Relaxed structures: Pm-3m YMg(110) on Pnma CsPbBr3(010)

6 cells of YMg(110) on 2 of CsPbBr3(010), with [001] along [001]; the film is strained by +4.5% and +4.4% in the plane and −1.9% along its normal. The learned potential PET-MAD placed the film on the substrate, for up to three pairs of terminations. DFT then relaxed up to 6 Å on each side of the interface, with the rest of the substrate held and the rest of the film rigid, and the same atoms of each slab alone.

The interface (48 Br, 16 Cs, 30 Mg, 16 Pb and 30 Y atoms), relaxed in r2SCAN+rVV10:
140
Lattice="7.9385 0 0 0 16.858 0 0 0 48" pbc="T T F"
Br 0.334 0.029 7.17
Br 3.622 4.257 7.175
Br 0.334 8.458 7.17
Br 3.622 12.686 7.175
Cs 7.91 3.66 7.457
Cs 4.011 7.874 7.457
Cs 7.91 12.089 7.457
Cs 4.011 16.303 7.457
Br 5.485 1.664 9.777
Br 6.424 5.88 9.779
Br 5.485 10.093 9.777
Br 6.424 14.309 9.779
Pb 3.96 4.213 10.098
Pb 0.011 8.424 10.094
Pb 3.96 12.642 10.098
Pb 0.011 16.853 10.094
Br 1.503 2.573 10.567
Br 2.468 6.785 10.566
Br 1.503 11.002 10.567
Br 2.468 15.214 10.566
Cs 3.791 0.582 13.129
Br 4.482 4.184 13.129
Cs 0.179 4.796 13.129
Br 7.426 8.398 13.129
Cs 3.791 9.011 13.129
Br 4.482 12.613 13.129
Cs 0.179 13.225 13.129
Br 7.426 16.827 13.129
Br 1.507 2.561 15.66
Br 2.463 6.776 15.66
Br 1.507 10.99 15.66
Br 2.463 15.204 15.66
Pb 0 0 16.068
Pb 3.969 4.215 16.068
Pb 0 8.429 16.068
Pb 3.969 12.643 16.068
Br 5.476 1.653 16.476
Br 6.432 5.868 16.476
Br 5.476 10.083 16.476
Br 6.432 14.297 16.476
Br 0.513 0.031 19.007
Cs 7.76 3.633 19.007
Br 3.457 4.245 19.007
Cs 4.148 7.847 19.007
Br 0.513 8.46 19.007
Cs 7.76 12.062 19.007
Br 3.457 12.674 19.007
Cs 4.148 16.276 19.007
Br 5.476 1.653 21.538
Br 6.432 5.868 21.538
Br 5.476 10.083 21.538
Br 6.432 14.297 21.538
Pb 0 0 21.947
Pb 3.969 4.215 21.947
Pb 0 8.429 21.947
Pb 3.969 12.643 21.947
Br 1.507 2.561 22.355
Br 2.463 6.776 22.355
Br 1.507 10.99 22.355
Br 2.463 15.204 22.355
Cs 0.093 13.337 24.551
Cs 0.041 4.799 24.662
Cs 3.978 8.942 24.678
Cs 3.759 0.59 24.795
Br 7.406 16.832 24.814
Br 4.368 4.167 24.873
Br 7.667 8.467 24.95
Br 4.36 12.529 24.894
Pb 6.708 1.604 27.749
Pb 7.477 10.998 27.678
Pb 2.36 6.242 27.875
Br 6.27 14.034 27.899
Br 2.318 3.127 28.012
Br 2.006 9.21 28.008
Br 1.087 16.532 28.05
Br 5.936 4.626 28.215
Br 6.086 8.143 28.258
Br 1.836 13.25 28.291
Br 4.599 11.292 28.688
Pb 4.563 0.056 29.33
Y 0.295 3.88 29.914
Y 4.115 13.993 29.931
Y 7.871 14.862 30.07
Y 4.248 3.235 30.156
Y 0.214 8.591 30.234
Y 4.009 8.892 30.198
Mg 1.875 0.668 30.418
Mg 5.876 6.174 30.479
Mg 1.708 11.656 30.454
Mg 6.405 11.484 30.639
Mg 6.779 1.137 30.719
Mg 2.346 6.157 30.742
Mg 2.153 14.332 32.724
Y 4.226 0.286 32.757
Mg 2.117 3.195 32.785
Mg 6.066 8.836 32.846
Mg 6.238 3.195 32.859
Mg 2.179 8.686 32.915
Mg 6.113 14.227 32.858
Y 0.1 6.025 33.015
Y 4.061 11.558 33.003
Y 4.215 5.931 33.133
Y 0.215 11.515 33.148
Y 0.321 0.237 33.173
Mg 2.176 0.325 35.614
Mg 6.146 0.325 35.614
Y 0.192 3.135 35.614
Y 4.161 3.135 35.614
Mg 2.176 5.944 35.614
Mg 6.146 5.944 35.614
Y 0.192 8.754 35.614
Y 4.161 8.754 35.614
Mg 2.176 11.564 35.614
Mg 6.146 11.564 35.614
Y 0.192 14.373 35.614
Y 4.161 14.373 35.614
Mg 2.177 3.137 38.185
Mg 6.147 3.137 38.185
Mg 2.177 8.756 38.185
Mg 6.147 8.756 38.185
Mg 2.177 14.376 38.185
Mg 6.147 14.376 38.185
Y 0.188 0.325 38.269
Y 4.157 0.325 38.269
Y 0.188 5.945 38.269
Y 4.157 5.945 38.269
Y 0.188 11.564 38.269
Y 4.157 11.564 38.269
Y 0.188 3.127 40.695
Y 4.158 3.127 40.695
Y 0.188 8.746 40.695
Y 4.158 8.746 40.695
Y 0.188 14.366 40.695
Y 4.158 14.366 40.695
Mg 2.174 0.32 40.871
Mg 6.143 0.32 40.871
Mg 2.174 5.939 40.871
Mg 6.143 5.939 40.871
Mg 2.174 11.559 40.871
Mg 6.143 11.559 40.871

The strained slab of Pm-3m YMg(110) alone (30 Mg and 30 Y atoms), relaxed in r2SCAN+rVV10:
60
Lattice="7.9385 0 0 0 16.858 0 0 0 24" pbc="T T F"
Mg 2.184 0.305 6.716
Mg 6.149 0.306 6.723
Mg 2.181 5.925 6.719
Mg 6.151 5.923 6.721
Mg 2.18 11.542 6.72
Mg 6.152 11.543 6.719
Y 0.201 3.115 6.902
Y 4.164 3.116 6.902
Y 0.197 8.733 6.902
Y 4.168 8.733 6.902
Y 0.201 14.354 6.901
Y 4.163 14.352 6.902
Y 0.2 0.308 9.316
Y 4.162 0.306 9.318
Y 0.198 5.928 9.318
Y 4.165 5.928 9.317
Y 0.195 11.548 9.318
Y 4.167 11.548 9.317
Mg 2.182 3.118 9.428
Mg 6.151 3.117 9.426
Mg 2.182 8.74 9.427
Mg 6.151 8.738 9.428
Mg 2.181 14.355 9.428
Mg 6.152 14.359 9.425
Mg 2.183 0.31 12.002
Mg 6.152 0.31 12.002
Y 0.198 3.12 12.002
Y 4.167 3.12 12.002
Mg 2.183 5.929 12.002
Mg 6.152 5.929 12.002
Y 0.198 8.739 12.002
Y 4.167 8.739 12.002
Mg 2.183 11.549 12.002
Mg 6.152 11.549 12.002
Y 0.198 14.358 12.002
Y 4.167 14.358 12.002
Mg 2.184 3.122 14.574
Mg 6.153 3.122 14.574
Mg 2.184 8.741 14.574
Mg 6.153 8.741 14.574
Mg 2.184 14.361 14.574
Mg 6.153 14.361 14.574
Y 0.194 0.31 14.658
Y 4.163 0.31 14.658
Y 0.194 5.93 14.658
Y 4.163 5.93 14.658
Y 0.194 11.549 14.658
Y 4.163 11.549 14.658
Y 0.195 3.112 17.084
Y 4.164 3.112 17.084
Y 0.195 8.731 17.084
Y 4.164 8.731 17.084
Y 0.195 14.351 17.084
Y 4.164 14.351 17.084
Mg 2.181 0.305 17.26
Mg 6.15 0.305 17.26
Mg 2.181 5.924 17.26
Mg 6.15 5.924 17.26
Mg 2.181 11.543 17.26
Mg 6.15 11.543 17.26

The interface (48 Br, 16 Cs, 30 Mg, 16 Pb and 30 Y atoms), relaxed in r2SCAN+rVV10:
140
Lattice="7.9385 0 0 0 16.858 0 0 0 48" pbc="T T F"
Br 1.505 2.503 6.974
Br 2.477 6.724 6.974
Br 1.505 10.932 6.974
Br 2.477 15.153 6.974
Pb 3.928 4.142 7.196
Pb 0.044 8.354 7.196
Pb 3.928 12.571 7.196
Pb 0.044 16.783 7.196
Br 5.606 1.722 7.755
Br 6.309 5.936 7.761
Br 5.606 10.151 7.755
Br 6.309 14.365 7.761
Br 0.515 0.004 10.022
Br 3.457 4.221 10.026
Br 0.515 8.433 10.022
Br 3.457 12.65 10.026
Cs 7.768 3.653 10.073
Cs 4.153 7.87 10.071
Cs 7.768 12.082 10.073
Cs 4.153 16.299 10.071
Br 5.476 1.653 12.619
Br 6.432 5.868 12.619
Br 5.476 10.083 12.619
Br 6.432 14.297 12.619
Pb 0 0 13.027
Pb 3.969 4.215 13.027
Pb 0 8.429 13.027
Pb 3.969 12.643 13.027
Br 1.507 2.561 13.435
Br 2.463 6.776 13.435
Br 1.507 10.99 13.435
Br 2.463 15.204 13.435
Cs 3.791 0.582 15.966
Br 4.482 4.184 15.966
Cs 0.179 4.796 15.966
Br 7.426 8.398 15.966
Cs 3.791 9.011 15.966
Br 4.482 12.613 15.966
Cs 0.179 13.225 15.966
Br 7.426 16.827 15.966
Br 1.507 2.561 18.497
Br 2.463 6.776 18.497
Br 1.507 10.99 18.497
Br 2.463 15.204 18.497
Pb 0 0 18.905
Pb 3.969 4.215 18.905
Pb 0 8.429 18.905
Pb 3.969 12.643 18.905
Br 5.476 1.653 19.314
Br 6.432 5.868 19.314
Br 5.476 10.083 19.314
Br 6.432 14.297 19.314
Br 0.513 0.031 21.844
Cs 7.76 3.633 21.844
Br 3.457 4.245 21.844
Cs 4.148 7.847 21.844
Br 0.513 8.46 21.844
Cs 7.76 12.062 21.844
Br 3.457 12.674 21.844
Cs 4.148 16.276 21.844
Br 5.796 1.813 24.246
Br 5.798 10.235 24.248
Br 6.078 6.039 24.256
Br 6.117 14.431 24.374
Pb 3.94 4.034 24.747
Pb 0.014 8.289 24.755
Br 1.842 2.098 24.926
Br 1.949 10.389 24.94
Pb 3.955 12.512 24.908
Pb 7.924 16.681 24.938
Br 2.022 6.206 25.07
Br 2.087 14.7 25.084
Cs 7.629 4.104 26.821
Cs 4.264 8.234 26.8
Cs 4.129 0.169 26.916
Cs 7.585 12.206 26.883
Br 4.173 3.55 28.457
Br 0.125 8.828 28.456
Br 4.215 13.94 28.526
Br 0.166 15.242 28.54
Mg 0.168 0.675 30.478
Mg 4.161 11.691 30.485
Y 2.162 3.381 30.634
Mg 0.175 6.073 30.602
Mg 4.151 6.297 30.606
Y 2.159 8.993 30.642
Y 2.176 14.608 30.618
Y 6.129 3.375 30.687
Y 6.134 8.991 30.671
Y 6.142 14.615 30.657
Mg 4.157 0.541 30.814
Mg 0.187 11.822 30.806
Y 2.082 0.555 33.158
Y 6.218 0.555 33.176
Mg 4.134 3.34 33.21
Mg 0.195 3.408 33.233
Y 2.166 6.189 33.154
Y 6.136 6.186 33.168
Mg 0.19 9.036 33.21
Mg 4.142 8.968 33.231
Y 2.251 11.818 33.162
Y 6.06 11.819 33.17
Mg 0.197 14.568 33.194
Mg 4.143 14.665 33.195
Mg 0.183 0.568 35.821
Mg 4.152 0.568 35.821
Y 2.167 3.377 35.821
Y 6.136 3.377 35.821
Mg 0.183 6.187 35.821
Mg 4.152 6.187 35.821
Y 2.167 8.997 35.821
Y 6.136 8.997 35.821
Mg 0.183 11.806 35.821
Mg 4.152 11.806 35.821
Y 2.167 14.616 35.821
Y 6.136 14.616 35.821
Mg 0.184 3.38 38.392
Mg 4.153 3.38 38.392
Mg 0.184 8.999 38.392
Mg 4.153 8.999 38.392
Mg 0.184 14.618 38.392
Mg 4.153 14.618 38.392
Y 2.163 0.568 38.476
Y 6.133 0.568 38.476
Y 2.163 6.187 38.476
Y 6.133 6.187 38.476
Y 2.163 11.807 38.476
Y 6.133 11.807 38.476
Y 2.164 3.37 40.903
Y 6.133 3.37 40.903
Y 2.164 8.989 40.903
Y 6.133 8.989 40.903
Y 2.164 14.608 40.903
Y 6.133 14.608 40.903
Mg 0.18 0.562 41.078
Mg 4.15 0.562 41.078
Mg 0.18 6.182 41.078
Mg 4.15 6.182 41.078
Mg 0.18 11.801 41.078
Mg 4.15 11.801 41.078
